Relaxed surfaces of Al2Ni9O12 (C2/m)

Miller indices refer to the conventional cell with roughly a = 5.1 Å, b = 8.8 Å, c = 9.5 Å, beta = 100.2°. A slab's termination, or an adsorbate's site, needn't be the most stable one. Unless it was free, the lattice is the bulk crystal's, which may come from another functional.

A (112) slab (16 Al, 72 Ni and 96 O atoms), relaxed in r2SCAN+U:
184
Lattice="5.0556 0 0 1.6843 27.975 0 0 0 25.3223" pbc="T T F"
O 3.987 1.99 7.092
O 2.421 5.601 7.113
O 4.829 15.978 7.092
O 3.263 19.589 7.113
Ni 3.175 3.729 7.193
Ni 4.017 17.717 7.193
Ni 1.569 7.451 7.258
O 0.731 9.356 7.307
Ni 2.411 21.438 7.258
O 1.573 23.343 7.307
Ni 4.949 11.233 7.456
Ni 5.791 25.221 7.456
O 4.069 13.236 7.578
O 4.911 27.224 7.578
O 1.574 2.731 7.738
O 2.416 16.719 7.738
Al 2.62 1.1 7.846
Al 3.462 15.087 7.846
Ni 0.918 4.808 8.036
Ni 1.76 18.795 8.036
O 5.058 6.699 8.135
O 5.9 20.687 8.135
Ni 4.221 8.583 8.195
Ni 5.063 22.571 8.195
O 3.376 10.498 8.316
O 4.218 24.485 8.316
Ni 2.552 12.399 8.438
Ni 3.394 26.386 8.438
O 0.972 0.423 8.547
O 1.815 14.411 8.547
Al 5.087 2.15 8.569
Al 5.929 16.137 8.569
O 4.401 3.973 8.85
O 5.243 17.96 8.85
Ni 3.353 5.853 8.874
Ni 4.195 19.84 8.874
O 2.534 7.777 9.003
O 3.376 21.764 9.003
Ni 1.688 9.657 9.087
Ni 2.531 23.644 9.087
O 0.862 11.56 9.185
O 1.704 25.547 9.185
Ni 5.104 13.42 9.347
Ni 5.946 27.407 9.347
O 3.482 1.258 9.48
O 4.324 15.246 9.48
O 1.566 5.13 9.995
Ni 0.797 6.962 10.016
O 2.409 19.118 9.995
Ni 1.64 20.949 10.016
O 5.044 8.835 10.064
O 5.886 22.823 10.064
Ni 4.196 10.722 10.18
Ni 5.038 24.71 10.18
O 3.363 12.62 10.304
O 4.205 26.607 10.304
Ni 1.704 0.583 10.429
Ni 2.546 14.57 10.429
O 0.656 2.457 10.457
O 1.498 16.445 10.457
Al 5.045 4.259 10.674
O 4.099 5.962 10.741
Al 5.887 18.247 10.674
O 4.941 19.949 10.741
Ni 3.424 7.99 10.956
O 2.513 9.88 11.048
Ni 4.266 21.977 10.956
O 3.355 23.868 11.048
Ni 1.681 11.775 11.158
Ni 2.523 25.762 11.158
O 0.859 13.675 11.273
O 1.701 27.662 11.273
Ni 4.166 1.609 11.379
Ni 5.008 15.596 11.379
O 3.465 3.642 11.582
O 4.307 17.629 11.582
Al 2.526 5.33 11.658
Al 3.368 19.318 11.658
O 1.875 7.144 11.858
Ni 0.812 9.014 11.913
O 2.717 21.131 11.858
Ni 1.654 23.002 11.913
O 5.054 10.95 12.047
O 5.896 24.938 12.047
Ni 4.226 12.855 12.161
Ni 5.068 26.843 12.161
O 2.527 0.765 12.288
Ni 1.721 2.636 12.331
O 3.369 14.753 12.288
Ni 2.563 16.624 12.331
O 0.938 4.462 12.363
O 1.78 18.449 12.363
O 4.117 8.329 12.96
Ni 3.334 10.154 12.991
O 2.527 12.025 13.035
O 4.959 22.316 12.96
Ni 4.176 24.142 12.991
O 3.369 26.013 13.035
Ni 1.671 13.923 13.161
Ni 2.513 27.91 13.161
O 5.056 1.84 13.275
O 5.898 15.827 13.275
Ni 4.243 3.776 13.409
Ni 5.085 17.764 13.409
O 3.18 5.647 13.464
O 4.022 19.634 13.464
Al 2.528 7.46 13.664
O 1.59 9.149 13.74
Al 3.371 21.447 13.664
O 2.432 23.136 13.74
Ni 0.889 11.182 13.943
Ni 1.731 25.169 13.943
O 5.038 13.103 14.049
O 5.88 27.09 14.049
Ni 3.374 1.016 14.165
Ni 4.216 15.003 14.165
O 2.542 2.91 14.274
O 3.384 16.898 14.274
Ni 1.63 4.801 14.367
Ni 2.472 18.788 14.367
O 0.956 6.829 14.582
Al 5.065 8.531 14.648
O 1.798 20.816 14.582
Al 5.907 22.519 14.648
O 4.399 10.333 14.865
Ni 3.35 12.208 14.893
O 5.241 24.321 14.865
Ni 4.193 26.195 14.893
O 1.691 0.17 15.018
O 2.534 14.158 15.018
Ni 0.859 2.068 15.143
Ni 1.701 16.055 15.143
O 5.066 3.955 15.258
Ni 4.257 5.828 15.306
O 3.488 7.66 15.327
O 5.908 17.943 15.258
Ni 5.099 19.816 15.306
O 4.33 21.647 15.327
O 1.573 11.532 15.842
O 2.415 25.52 15.842
Ni 5.848 13.358 15.975
Ni 6.69 27.346 15.975
O 4.192 1.23 16.137
O 5.034 15.218 16.137
Ni 3.366 3.133 16.236
Ni 4.208 17.121 16.236
O 2.52 5.014 16.32
O 3.363 19.001 16.32
Ni 1.702 6.938 16.448
Ni 2.544 20.925 16.448
O 0.653 8.818 16.472
O 1.495 22.805 16.472
Al 5.023 10.641 16.753
O 4.082 12.367 16.776
Al 5.865 24.628 16.753
O 4.924 26.355 16.776
Ni 2.503 0.392 16.885
Ni 3.345 14.379 16.885
O 1.679 2.293 17.006
O 2.521 16.28 17.006
Ni 0.833 4.207 17.128
Ni 1.676 18.195 17.128
O 5.052 6.091 17.187
O 5.894 20.079 17.187
Ni 4.137 7.983 17.286
Ni 4.979 21.97 17.286
Al 2.435 11.691 17.476
Al 3.277 25.678 17.476
O 3.48 10.059 17.585
O 4.322 24.047 17.585
O 1.828 13.542 17.745
O 2.67 27.529 17.745
Ni 0.105 1.557 17.866
Ni 0.948 15.544 17.866
O 4.324 3.435 18.015
O 5.166 17.422 18.015
Ni 3.485 5.339 18.065
Ni 1.879 9.061 18.129
Ni 4.327 19.327 18.065
Ni 2.721 23.049 18.129
O 2.633 7.189 18.209
O 1.067 10.8 18.23
O 3.476 21.177 18.209
O 1.91 24.788 18.23

A (011) slab (16 Al, 72 Ni and 96 O atoms), relaxed in r2SCAN+U:
184
Lattice="5.0553 0 0 -1.6843 25.9203 0 0 0 27.9685" pbc="T T F"
Ni 1.131 20.003 7.052
O 0.538 18.232 7.308
Ni -0.234 16.404 7.612
O 4.025 14.575 7.842
O -0.222 20.947 8.007
O 3.156 8.107 8.153
Ni 3.201 12.702 8.166
Ni 2.357 6.373 8.349
Ni -1.028 19.138 8.273
O -1.136 23.616 8.254
O 1.615 4.543 8.394
O 2.359 10.824 8.447
O 3.253 17.289 8.395
O 2.351 20.278 8.514
Ni 0.788 2.718 8.649
Ni 2.455 15.399 8.688
Al 3.387 22.002 8.71
O 0.004 0.912 8.813
O 0.738 7.407 8.84
Al 1.766 8.997 8.856
O 1.637 13.559 8.962
Ni 2.688 24.928 8.952
Ni 1.617 18.15 9.102
Ni 0.1 5.369 9.281
Ni 0.822 11.686 9.258
O 0.76 16.311 9.376
O 1.726 22.535 9.396
O 4.257 3.525 9.485
O 0.112 9.745 9.513
Ni 3.444 1.631 9.641
Al 4.241 8.019 9.647
Ni -0.066 14.444 9.654
Al 0.782 20.967 9.684
O 0.99 25.639 9.83
O 4.188 12.591 9.927
Ni 0.076 23.8 9.901
O 3.57 6.255 10.038
O 0.154 19.146 9.985
Ni 2.543 4.385 10.176
Ni -0.952 17.268 10.241
Ni 3.392 10.754 10.251
O -0.765 21.86 10.315
O 1.748 2.488 10.426
O 2.611 8.964 10.5
Ni 0.934 0.596 10.588
O 3.31 15.373 10.555
Ni 2.492 13.49 10.836
O 3.43 24.621 10.881
O 1.652 11.636 11.129
O 2.394 18.05 11.181
Ni 2.559 22.743 11.208
O 0.738 5.186 11.256
Ni -0.007 3.347 11.369
Ni 0.842 9.69 11.408
Ni 1.608 16.241 11.409
O 1.498 20.746 11.431
O 4.251 1.489 11.53
O -0.196 7.866 11.549
O 0.797 14.395 11.611
Ni 1.728 25.515 11.713
Al 0.832 18.994 11.814
Al 4.208 6.072 11.891
Ni -0.029 12.511 11.931
O -0.114 17.304 12.034
O 0.871 23.611 11.979
O 3.271 4.401 12.052
O 4.203 10.662 12.182
Ni -0.033 21.753 12.264
Ni 2.618 2.387 12.367
Ni 3.303 8.747 12.429
Ni -0.81 15.296 12.444
O 1.719 0.5 12.567
O 3.348 13.431 12.724
O -0.749 19.682 12.655
O 2.616 6.766 12.752
Ni -0.807 24.556 12.77
Al 1.687 5.082 12.925
Al 3.363 18.021 12.901
Ni 2.51 11.536 13.004
O 3.389 22.64 13.07
O 1.053 3.281 13.222
O 1.669 9.674 13.278
O 2.701 16.24 13.256
Ni 2.578 20.779 13.282
Ni -0.001 1.42 13.375
Ni 0.857 7.806 13.46
Ni 1.633 14.361 13.493
O 1.79 18.946 13.495
O 0.084 5.989 13.577
O 2.553 25.417 13.641
O 0.821 12.461 13.82
Ni 1.706 23.549 13.877
Ni -0.019 10.542 14.091
O 0.866 21.63 14.148
O 4.189 8.675 14.327
O 3.288 2.182 14.391
Ni 2.515 0.365 14.508
O -0.103 15.145 14.473
Ni 0.054 19.73 14.475
Ni 3.372 6.751 14.593
O 2.319 4.89 14.746
Ni 4.164 13.312 14.686
O -1.014 17.851 14.712
O 0.018 24.417 14.69
O 3.354 11.451 14.898
Al 1.685 3.089 15.044
Ni -0.823 22.555 14.964
Al 3.379 16.07 15.067
O 0.756 1.405 15.217
Ni 2.494 9.536 15.198
O 3.394 20.66 15.244
O 2.436 14.409 15.313
O 1.652 7.671 15.401
Ni 2.497 18.795 15.524
Ni -1.616 25.345 15.539
Ni 0.754 5.784 15.602
Ni 1.72 12.338 15.703
O 2.539 23.429 15.786
O 0.1 3.77 15.916
O 1.8 16.787 15.934
O 0.816 10.48 15.989
Ni 1.716 21.58 16.036
Al 4.219 2.099 16.078
Al 0.855 15.097 16.154
Ni -0.041 8.576 16.255
O 3.567 0.305 16.42
O 4.176 6.682 16.438
O 0.889 19.696 16.356
O 0.189 13.345 16.537
Ni 3.379 4.824 16.599
Ni 0.079 17.851 16.559
Ni 0.845 24.401 16.56
O 2.633 2.985 16.713
Ni 4.183 11.349 16.76
O -0.707 16.041 16.787
O 0.035 22.455 16.839
O 3.312 9.471 17.087
Ni -0.805 20.602 17.132
Ni 2.437 7.575 17.381
O 3.432 18.718 17.413
O 1.624 5.683 17.542
O -0.924 25.127 17.468
O 2.453 12.231 17.653
Ni 2.639 16.823 17.727
Ni 3.35 23.337 17.717
Ni 0.829 3.786 17.792
O 4.857 1.916 17.931
O 1.532 14.945 17.983
O 2.554 21.501 18.041
O 0.698 8.453 18.138
Ni 1.612 10.291 18.067
Al 4.186 0.152 18.321
Ni -0.073 6.54 18.327
Al 0.906 13.124 18.283
Ni 1.753 19.647 18.314
O 4.17 4.646 18.483
O 1.575 24.346 18.455
O -0.039 11.556 18.572
O 0.927 17.78 18.592
Ni 3.271 2.802 18.687
Ni 0.865 22.405 18.71
Ni 0.069 15.941 18.866
Ni 4.055 9.163 19.016
O 0.05 20.532 19.006
O 2.634 0.764 19.128
Al -0.079 25.094 19.112
O 3.368 7.26 19.155
Ni 2.584 5.453 19.319
Al 3.355 12.091 19.258
Ni -0.768 18.693 19.28
O -0.666 13.813 19.455
O -0.672 23.267 19.521
Ni 1.015 1.798 19.62
O 1.756 3.628 19.575
O 3.488 16.802 19.573
O 2.823 10.476 19.714
Ni 2.714 14.953 19.696
O 0.216 0.064 19.815
Ni 3.541 21.389 19.802
O 1.908 13.144 19.961
O 2.717 19.516 20.125
Ni 1.921 17.687 20.356
O 1.148 15.859 20.66
Ni 0.556 14.088 20.916

A (11-2) slab (12 Al, 54 Ni and 72 O atoms), relaxed in r2SCAN+U:
138
Lattice="5.0556 0 0 1.6865 24.0437 0 0 0 24.7468" pbc="T T F"
O 1.197 11.124 7.04
O 2.04 23.146 7.04
Ni 1.919 9.416 7.485
Ni 2.762 21.438 7.485
Ni 1.812 0.078 7.724
Ni 2.656 12.1 7.724
O 1.878 4.869 7.906
O 2.721 16.891 7.906
O 2.738 7.559 7.959
O 3.581 19.581 7.959
Ni 2.645 3.175 8.235
O 3.499 10.356 8.235
Ni 3.489 15.196 8.235
O 4.342 22.378 8.235
O 3.281 1.313 8.389
O 4.124 13.334 8.389
Al 3.276 5.823 8.517
Al 4.12 17.845 8.517
O 4.298 4.171 8.659
Ni 4.274 8.53 8.668
Ni 5.164 11.374 8.694
O 5.141 16.192 8.659
Ni 5.117 20.552 8.668
Ni 6.007 23.396 8.694
O 4.941 6.572 9.112
O 5.784 18.594 9.112
Ni 4.896 2.22 9.253
O 0.891 9.494 9.28
Ni 5.739 14.242 9.253
O 1.734 21.516 9.28
Al 0.795 4.909 9.403
Al 1.638 16.931 9.403
O 0.843 0.4 9.543
O 1.686 12.422 9.543
Ni 1.673 7.692 9.738
Ni 2.516 19.714 9.738
O 1.45 3.147 9.934
O 2.293 15.168 9.934
Ni 2.583 10.509 10.037
Ni 3.427 22.531 10.037
O 2.43 5.905 10.166
O 3.273 17.927 10.166
Ni 2.542 1.323 10.293
Ni 3.385 13.344 10.293
O 3.395 8.639 10.523
O 4.238 20.66 10.522
O 4.247 11.498 10.746
O 5.09 23.52 10.746
Ni 4.198 6.74 10.987
Ni 5.041 18.762 10.987
O 4.317 2.203 11.246
Ni 5.065 9.626 11.194
O 5.16 14.224 11.246
Ni 5.909 21.648 11.194
O 5.235 4.9 11.31
O 6.078 16.922 11.31
Ni 0.035 0.397 11.537
Ni 0.878 12.419 11.536
O 0.832 7.761 11.658
O 1.675 19.783 11.658
Al 0.846 3.173 11.802
Al 1.689 15.195 11.802
O 1.694 10.592 11.895
O 2.537 22.614 11.895
O 1.785 1.517 12.135
Ni 1.722 5.892 12.093
O 2.628 13.539 12.135
Ni 2.565 17.913 12.093
Ni 2.528 8.733 12.373
Ni 3.371 20.754 12.373
O 2.427 3.926 12.612
O 3.271 15.948 12.612
Ni 3.333 11.573 12.654
Ni 4.177 23.595 12.654
Al 3.366 2.27 12.945
O 3.362 6.873 12.852
Al 4.209 14.292 12.945
O 4.205 18.895 12.852
O 4.224 9.704 13.089
O 5.067 21.726 13.089
Ni 4.178 5.046 13.21
Ni 5.021 17.068 13.21
O 4.033 0.543 13.437
O 4.876 12.565 13.437
O 4.951 3.241 13.501
O 5.794 15.262 13.5
Ni 5.046 7.839 13.553
Ni 5.889 19.86 13.553
Ni 0.858 10.725 13.759
Ni 1.701 22.747 13.759
O 0.809 5.967 14.001
O 1.652 17.989 14.001
O 1.66 8.826 14.224
O 2.504 20.848 14.224
Ni 1.671 4.121 14.454
Ni 2.514 16.142 14.454
O 2.626 11.56 14.581
O 3.469 23.582 14.581
Ni 2.472 6.956 14.71
Ni 3.316 18.978 14.71
O 2.763 2.297 14.813
O 3.606 14.318 14.813
Ni 3.382 9.773 15.009
Ni 4.226 21.794 15.009
O 3.37 5.043 15.204
O 4.213 17.065 15.204
Al 3.418 0.534 15.344
Al 4.261 12.556 15.344
Ni 4.372 3.223 15.493
O 4.165 7.971 15.467
Ni 5.216 15.245 15.493
O 5.008 19.993 15.467
O 5.171 10.893 15.635
O 6.014 22.915 15.635
O 4.97 1.273 16.088
Ni 4.947 6.091 16.053
Ni 0.782 8.935 16.078
O 5.813 13.294 16.088
Ni 5.79 18.113 16.053
Ni 1.625 20.956 16.078
Al 1.779 11.642 16.23
Al 2.622 23.664 16.23
O 0.931 4.131 16.358
O 1.774 16.152 16.358
Ni 1.567 2.269 16.511
O 1.557 7.109 16.512
Ni 2.41 14.29 16.511
O 2.4 19.131 16.512
O 2.334 0.574 16.841
O 2.318 9.906 16.788
O 3.178 12.596 16.841
O 3.161 21.927 16.788
Ni 2.4 5.365 17.023
Ni 3.243 17.387 17.023
Ni 3.137 8.049 17.262
Ni 3.98 20.071 17.262
O 3.859 6.341 17.707
O 4.702 18.363 17.707

A (11-3) slab (16 Al, 72 Ni and 96 O atoms), relaxed in r2SCAN+U:
184
Lattice="5.0556 0 0 1.6871 30.1716 0 0 0 24.2375" pbc="T T F"
O 4.465 5.938 6.959
Ni 3.357 8.607 7.044
O 2.59 10.391 6.99
O 2.78 21.024 6.959
Ni 1.672 23.693 7.044
O 5.962 25.476 6.99
Ni 1.755 12.296 7.081
O 0.974 14.138 7.1
Ni 5.126 27.382 7.081
O 4.346 29.224 7.1
Ni 1.899 1.101 7.166
O 0.673 2.688 7.174
Ni 5.27 16.187 7.166
O 4.044 17.774 7.174
Al 0.294 4.422 7.374
Al 3.665 19.508 7.374
Ni 0.788 7.062 7.881
O 5.029 9.019 7.869
Ni 4.16 22.148 7.881
O 3.345 24.105 7.869
O 1.684 5.277 8.027
Ni 4.19 11.018 7.96
O 3.378 12.894 7.998
O 5.056 20.363 8.027
Ni 2.506 26.104 7.96
O 1.693 27.98 7.998
Ni 2.549 14.737 8.144
Ni 5.92 29.823 8.144
O 3.445 1.443 8.298
O 1.761 16.529 8.298
Ni 3.4 5.899 8.707
O 2.513 7.913 8.667
Ni 1.657 9.858 8.741
Ni 1.715 20.984 8.707
O 5.884 22.999 8.667
Ni 5.028 24.943 8.741
O 0.936 0.578 8.828
O 0.825 11.75 8.795
Ni 5.022 13.685 8.828
O 4.307 15.663 8.828
O 4.196 26.836 8.795
Ni 3.338 28.77 8.828
Al 5.025 2.23 8.907
O 4.407 4.031 8.922
Al 3.341 17.316 8.907
O 2.723 19.117 8.922
Ni 4.203 8.667 9.734
Ni 2.518 23.752 9.734
O 5.055 6.779 9.762
O 3.372 10.593 9.776
Ni 2.578 12.556 9.817
O 3.371 21.864 9.762
O 1.687 25.679 9.776
Ni 5.95 27.641 9.817
Al 2.533 1.144 9.912
O 1.581 2.8 9.927
Ni 0.922 4.856 9.883
O 1.485 14.402 9.93
Al 5.904 16.23 9.912
O 4.952 17.885 9.927
Ni 4.293 19.942 9.883
O 4.856 29.488 9.93
O 0.851 9.455 10.638
O 4.222 24.541 10.638
O 4.127 1.939 10.66
Ni 3.341 3.775 10.72
O 2.561 5.669 10.717
Ni 1.7 7.545 10.658
O 2.443 17.025 10.66
Ni 1.657 18.86 10.72
O 5.932 20.755 10.717
Ni 5.071 22.631 10.658
Ni 5.091 11.327 10.762
Ni 3.407 26.413 10.761
O 4.304 13.142 10.906
O 2.62 28.228 10.906
O 1.864 0.684 11.641
Ni 4.219 6.417 11.628
O 3.371 8.326 11.598
Ni 2.469 10.226 11.631
O 1.776 12.262 11.604
O 5.235 15.77 11.641
Ni 2.534 21.503 11.628
O 1.686 23.412 11.598
Ni 5.84 25.312 11.631
O 5.147 27.348 11.604
Ni 0.796 2.556 11.726
O 5.045 4.5 11.714
Al 0.832 13.946 11.67
Ni 4.167 17.641 11.726
O 3.36 19.586 11.714
Al 4.204 29.032 11.669
O 0.854 7.198 12.524
Ni 5.103 9.142 12.511
O 4.225 22.284 12.524
Ni 3.419 24.228 12.511
Ni 3.43 1.471 12.606
O 2.528 3.372 12.639
Ni 1.68 5.28 12.609
O 4.035 11.014 12.597
Al 3.382 12.837 12.568
O 2.439 14.522 12.634
Ni 1.746 16.557 12.606
O 5.899 18.458 12.639
Ni 5.052 20.366 12.609
O 2.351 26.1 12.597
Al 1.698 27.923 12.568
O 5.81 29.608 12.634
O 4.966 13.641 13.331
O 3.282 28.727 13.331
Ni 0.808 0.37 13.476
O 3.338 6.029 13.52
Ni 2.558 7.923 13.518
Ni 4.179 15.456 13.476
O 1.654 21.114 13.52
Ni 5.929 23.009 13.518
O 5.048 2.242 13.6
Ni 4.199 4.153 13.58
O 1.771 9.758 13.577
O 3.363 17.328 13.6
Ni 2.515 19.238 13.58
O 5.143 24.844 13.577
O 4.318 8.898 14.31
Al 3.366 10.554 14.326
O 2.73 12.381 14.307
O 2.634 23.984 14.31
Al 1.682 25.64 14.326
O 6.101 27.467 14.307
Ni 4.977 6.841 14.355
Ni 1.636 14.228 14.42
Ni 3.292 21.927 14.355
Ni 5.008 29.314 14.42
O 2.527 1.105 14.461
Ni 1.696 3.031 14.503
O 0.844 4.919 14.476
O 5.898 16.191 14.461
Ni 5.067 18.117 14.503
O 4.215 20.005 14.476
O 1.492 7.666 15.316
Al 0.873 9.468 15.331
O 4.863 22.752 15.316
Al 4.245 24.554 15.331
O 4.963 11.12 15.409
Ni 4.248 13.099 15.41
O 3.39 15.033 15.442
O 3.279 26.206 15.409
Ni 2.563 28.185 15.41
O 1.706 30.119 15.442
Ni 4.242 1.84 15.496
Ni 2.499 5.799 15.531
Ni 2.558 16.926 15.496
Ni 5.87 20.885 15.531
O 3.386 3.785 15.57
O 1.702 18.871 15.57
O 2.454 10.255 15.94
O 5.825 25.341 15.94
Ni 1.666 12.047 16.093
Ni 5.037 27.133 16.093
O 4.214 6.42 16.21
O 0.837 13.889 16.24
O 2.53 21.506 16.21
O 4.208 28.975 16.24
Ni 1.709 0.679 16.277
Ni 5.08 15.765 16.277
O 0.87 2.679 16.369
Ni 5.111 4.636 16.356
O 4.241 17.765 16.369
Ni 3.426 19.722 16.356
Al 0.549 7.276 16.864
Al 3.92 22.362 16.863
O 5.226 9.01 17.064
Ni 4 10.597 17.072
O 3.24 12.646 17.138
O 3.542 24.095 17.064
Ni 2.316 25.682 17.072
O 1.556 27.732 17.138
O 3.309 1.307 17.248
Ni 2.542 3.09 17.194
Ni 2.46 14.488 17.156
O 1.624 16.393 17.248
Ni 5.913 18.176 17.194
Ni 5.831 29.573 17.156
O 1.434 5.759 17.278
O 4.806 20.845 17.278
